Relaxed structures: HfPtZn

In HfPtZn, every Hf atom was replaced by Sc, Ti or Zr. Each began in the structure of HfPtZn, and the atoms and the lattice relaxed within its symmetry.

HfPtZn (Cmcm), relaxed in LDA (GPAW):
{"group": "Cmcm", "cell": {"a": 4.25, "b": 8.922, "c": 5.147}, "sites": [["Hf", "4c", 0, 0.2952, 0.75], ["Pt", "4c", 0, 0.3928, 0.25], ["Zn", "4a", 0, 0, 0]]}

HfPtZn (Cmcm), relaxed in rMS-RPBEl (VASP):
{"group": "Cmcm", "cell": {"a": 4.315, "b": 9.016, "c": 5.225}, "sites": [["Hf", "4c", 0, 0.2959, 0.75], ["Pt", "4c", 0, 0.3918, 0.25], ["Zn", "4a", 0, 0, 0]]}

HfPtZn (Cmcm), relaxed in r2SCAN+D3(BJ)+SOC (our DFT code):
{"group": "Cmcm", "cell": {"a": 4.295, "b": 8.999, "c": 5.196}, "sites": [["Hf", "4c", 0, 0.2954, 0.75], ["Pt", "4c", 0, 0.3927, 0.25], ["Zn", "4a", 0, 0, 0]]}

HfPtZn (Cmcm), relaxed in HSE06 (our DFT code):
{"group": "Cmcm", "cell": {"a": 4.362, "b": 8.984, "c": 5.266}, "sites": [["Hf", "4c", 0, 0.2974, 0.75], ["Pt", "4c", 0, 0.3909, 0.25], ["Zn", "4a", 0, 0, 0]]}

HfPtZn (Cmcm), relaxed in HSE03 (our DFT code):
{"group": "Cmcm", "cell": {"a": 4.358, "b": 8.997, "c": 5.272}, "sites": [["Hf", "4c", 0, 0.2975, 0.75], ["Pt", "4c", 0, 0.3906, 0.25], ["Zn", "4a", 0, 0, 0]]}

HfPtZn (Cmcm), relaxed in vdW-DF2 (SIESTA):
{"group": "Cmcm", "cell": {"a": 4.496, "b": 9.082, "c": 5.431}, "sites": [["Hf", "4c", 0, 0.2985, 0.75], ["Pt", "4c", 0, 0.3833, 0.25], ["Zn", "4a", 0, 0, 0]]}

ScPtZn (Cmcm), relaxed in rMS-RPBEl (VASP):
{"group": "Cmcm", "cell": {"a": 4.24, "b": 9.283, "c": 5.278}, "sites": [["Pt", "4c", 0, 0.4031, 0.25], ["Sc", "4c", 0, 0.2908, 0.75], ["Zn", "4a", 0, 0, 0]]}

ScPtZn (Cmcm), relaxed in r2SCAN+D3(BJ)+SOC (our DFT code):
{"group": "Cmcm", "cell": {"a": 4.213, "b": 9.182, "c": 5.198}, "sites": [["Pt", "4c", 0, 0.4018, 0.25], ["Sc", "4c", 0, 0.2897, 0.75], ["Zn", "4a", 0, 0, 0]]}

ScPtZn (Cmcm), relaxed in HSE06 (our DFT code):
{"group": "Cmcm", "cell": {"a": 4.276, "b": 9.234, "c": 5.247}, "sites": [["Pt", "4c", 0, 0.4017, 0.25], ["Sc", "4c", 0, 0.2904, 0.75], ["Zn", "4a", 0, 0, 0]]}

ScPtZn (Cmcm), relaxed in HSE03 (our DFT code):
{"group": "Cmcm", "cell": {"a": 4.277, "b": 9.233, "c": 5.256}, "sites": [["Pt", "4c", 0, 0.4012, 0.25], ["Sc", "4c", 0, 0.2906, 0.75], ["Zn", "4a", 0, 0, 0]]}

ScPtZn (Cmcm), relaxed in vdW-DF2 (SIESTA):
{"group": "Cmcm", "cell": {"a": 4.412, "b": 9.351, "c": 5.423}, "sites": [["Pt", "4c", 0, 0.3914, 0.25], ["Sc", "4c", 0, 0.2921, 0.75], ["Zn", "4a", 0, 0, 0]]}

TiPtZn (Cmcm), relaxed in PBEsol (our DFT code):
{"group": "Cmcm", "cell": {"a": 4.266, "b": 8.288, "c": 5.119}, "sites": [["Pt", "4c", 0, 0.3826, 0.25], ["Ti", "4c", 0, 0.298, 0.75], ["Zn", "4a", 0, 0, 0]]}

TiPtZn (Cmcm), relaxed in rMS-RPBEl (VASP):
{"group": "Cmcm", "cell": {"a": 4.272, "b": 8.345, "c": 5.176}, "sites": [["Pt", "4c", 0, 0.383, 0.25], ["Ti", "4c", 0, 0.2991, 0.75], ["Zn", "4a", 0, 0, 0]]}

TiPtZn (Cmcm), relaxed in r2SCAN+D3(BJ)+SOC (our DFT code):
{"group": "Cmcm", "cell": {"a": 4.257, "b": 8.299, "c": 5.112}, "sites": [["Pt", "4c", 0, 0.3832, 0.25], ["Ti", "4c", 0, 0.2978, 0.75], ["Zn", "4a", 0, 0, 0]]}

TiPtZn (Cmcm), relaxed in HSE06 (our DFT code):
{"group": "Cmcm", "cell": {"a": 4.307, "b": 8.282, "c": 5.168}, "sites": [["Pt", "4c", 0, 0.3814, 0.25], ["Ti", "4c", 0, 0.2992, 0.75], ["Zn", "4a", 0, 0, 0]]}

TiPtZn (Cmcm), relaxed in HSE03 (our DFT code):
{"group": "Cmcm", "cell": {"a": 4.307, "b": 8.283, "c": 5.18}, "sites": [["Pt", "4c", 0, 0.3808, 0.25], ["Ti", "4c", 0, 0.2997, 0.75], ["Zn", "4a", 0, 0, 0]]}

TiPtZn (Cmcm), relaxed in vdW-DF2 (SIESTA):
{"group": "Cmcm", "cell": {"a": 4.46, "b": 8.256, "c": 5.438}, "sites": [["Pt", "4c", 0, 0.3643, 0.25], ["Ti", "4c", 0, 0.3098, 0.75], ["Zn", "4a", 0, 0, 0]]}

ZrPtZn (Cmcm), relaxed in PBEsol (our DFT code) (doubtful: two programs disagree under PBEsol):
{"group": "Cmcm", "cell": {"a": 4.288, "b": 9.07, "c": 5.249}, "sites": [["Pt", "4c", 0, 0.3924, 0.25], ["Zn", "4a", 0, 0, 0], ["Zr", "4c", 0, 0.2966, 0.75]]}

ZrPtZn (Cmcm), relaxed in LDA (GPAW):
{"group": "Cmcm", "cell": {"a": 4.241, "b": 8.998, "c": 5.195}, "sites": [["Pt", "4c", 0, 0.3927, 0.25], ["Zn", "4a", 0, 0, 0], ["Zr", "4c", 0, 0.2965, 0.75]]}

ZrPtZn (Cmcm), relaxed in rMS-RPBEl (VASP):
{"group": "Cmcm", "cell": {"a": 4.305, "b": 9.16, "c": 5.28}, "sites": [["Pt", "4c", 0, 0.3931, 0.25], ["Zn", "4a", 0, 0, 0], ["Zr", "4c", 0, 0.2966, 0.75]]}

ZrPtZn (Cmcm), relaxed in r2SCAN+D3(BJ)+SOC (our DFT code):
{"group": "Cmcm", "cell": {"a": 4.288, "b": 9.099, "c": 5.253}, "sites": [["Pt", "4c", 0, 0.3929, 0.25], ["Zn", "4a", 0, 0, 0], ["Zr", "4c", 0, 0.2966, 0.75]]}

ZrPtZn (Cmcm), relaxed in HSE06 (our DFT code):
{"group": "Cmcm", "cell": {"a": 4.372, "b": 8.996, "c": 5.316}, "sites": [["Pt", "4c", 0, 0.3897, 0.25], ["Zn", "4a", 0, 0, 0], ["Zr", "4c", 0, 0.2987, 0.75]]}

ZrPtZn (Cmcm), relaxed in HSE03 (our DFT code):
{"group": "Cmcm", "cell": {"a": 4.368, "b": 9.01, "c": 5.322}, "sites": [["Pt", "4c", 0, 0.3895, 0.25], ["Zn", "4a", 0, 0, 0], ["Zr", "4c", 0, 0.2988, 0.75]]}

ZrPtZn (Cmcm), relaxed in vdW-DF2 (SIESTA):
{"group": "Cmcm", "cell": {"a": 4.505, "b": 9.17, "c": 5.502}, "sites": [["Pt", "4c", 0, 0.3838, 0.25], ["Zn", "4a", 0, 0, 0], ["Zr", "4c", 0, 0.2987, 0.75]]}

TiPtZn (Cmcm), held on the lattice of HfPtZn, relaxed in r2SCAN (our DFT code):
{"group": "Cmcm", "cell": {"a": 4.324, "b": 9.036, "c": 5.232}, "sites": [["Pt", "4c", 0, 0.3864, 0.25], ["Ti", "4c", 0, 0.2919, 0.75], ["Zn", "4a", 0, 0, 0]]}

TiPtZn (Cmcm), held on the lattice of HfPtZn, relaxed in PBEsol (our DFT code):
{"group": "Cmcm", "cell": {"a": 4.297, "b": 8.994, "c": 5.201}, "sites": [["Pt", "4c", 0, 0.3873, 0.25], ["Ti", "4c", 0, 0.2922, 0.75], ["Zn", "4a", 0, 0, 0]]}

TiPtZn (Cmcm), held on the lattice of HfPtZn, relaxed in rMS-RPBEl (VASP):
{"group": "Cmcm", "cell": {"a": 4.315, "b": 9.015, "c": 5.225}, "sites": [["Pt", "4c", 0, 0.3888, 0.25], ["Ti", "4c", 0, 0.2939, 0.75], ["Zn", "4a", 0, 0, 0]]}

TiPtZn (Cmcm), held on the lattice of HfPtZn, relaxed in r2SCAN+D3(BJ)+SOC (our DFT code):
{"group": "Cmcm", "cell": {"a": 4.295, "b": 8.999, "c": 5.196}, "sites": [["Pt", "4c", 0, 0.3874, 0.25], ["Ti", "4c", 0, 0.292, 0.75], ["Zn", "4a", 0, 0, 0]]}

TiPtZn (Cmcm), held on the lattice of HfPtZn, relaxed in HSE06 (our DFT code):
{"group": "Cmcm", "cell": {"a": 4.362, "b": 8.983, "c": 5.266}, "sites": [["Pt", "4c", 0, 0.3855, 0.25], ["Ti", "4c", 0, 0.2936, 0.75], ["Zn", "4a", 0, 0, 0]]}

TiPtZn (Cmcm), held on the lattice of HfPtZn, relaxed in HSE03 (our DFT code):
{"group": "Cmcm", "cell": {"a": 4.358, "b": 8.997, "c": 5.272}, "sites": [["Pt", "4c", 0, 0.3851, 0.25], ["Ti", "4c", 0, 0.2935, 0.75], ["Zn", "4a", 0, 0, 0]]}

TiPtZn (Cmcm), held on the lattice of HfPtZn, relaxed in vdW-DF2 (SIESTA):
{"group": "Cmcm", "cell": {"a": 4.496, "b": 9.082, "c": 5.431}, "sites": [["Pt", "4c", 0, 0.3766, 0.25], ["Ti", "4c", 0, 0.2943, 0.75], ["Zn", "4a", 0, 0, 0]]}
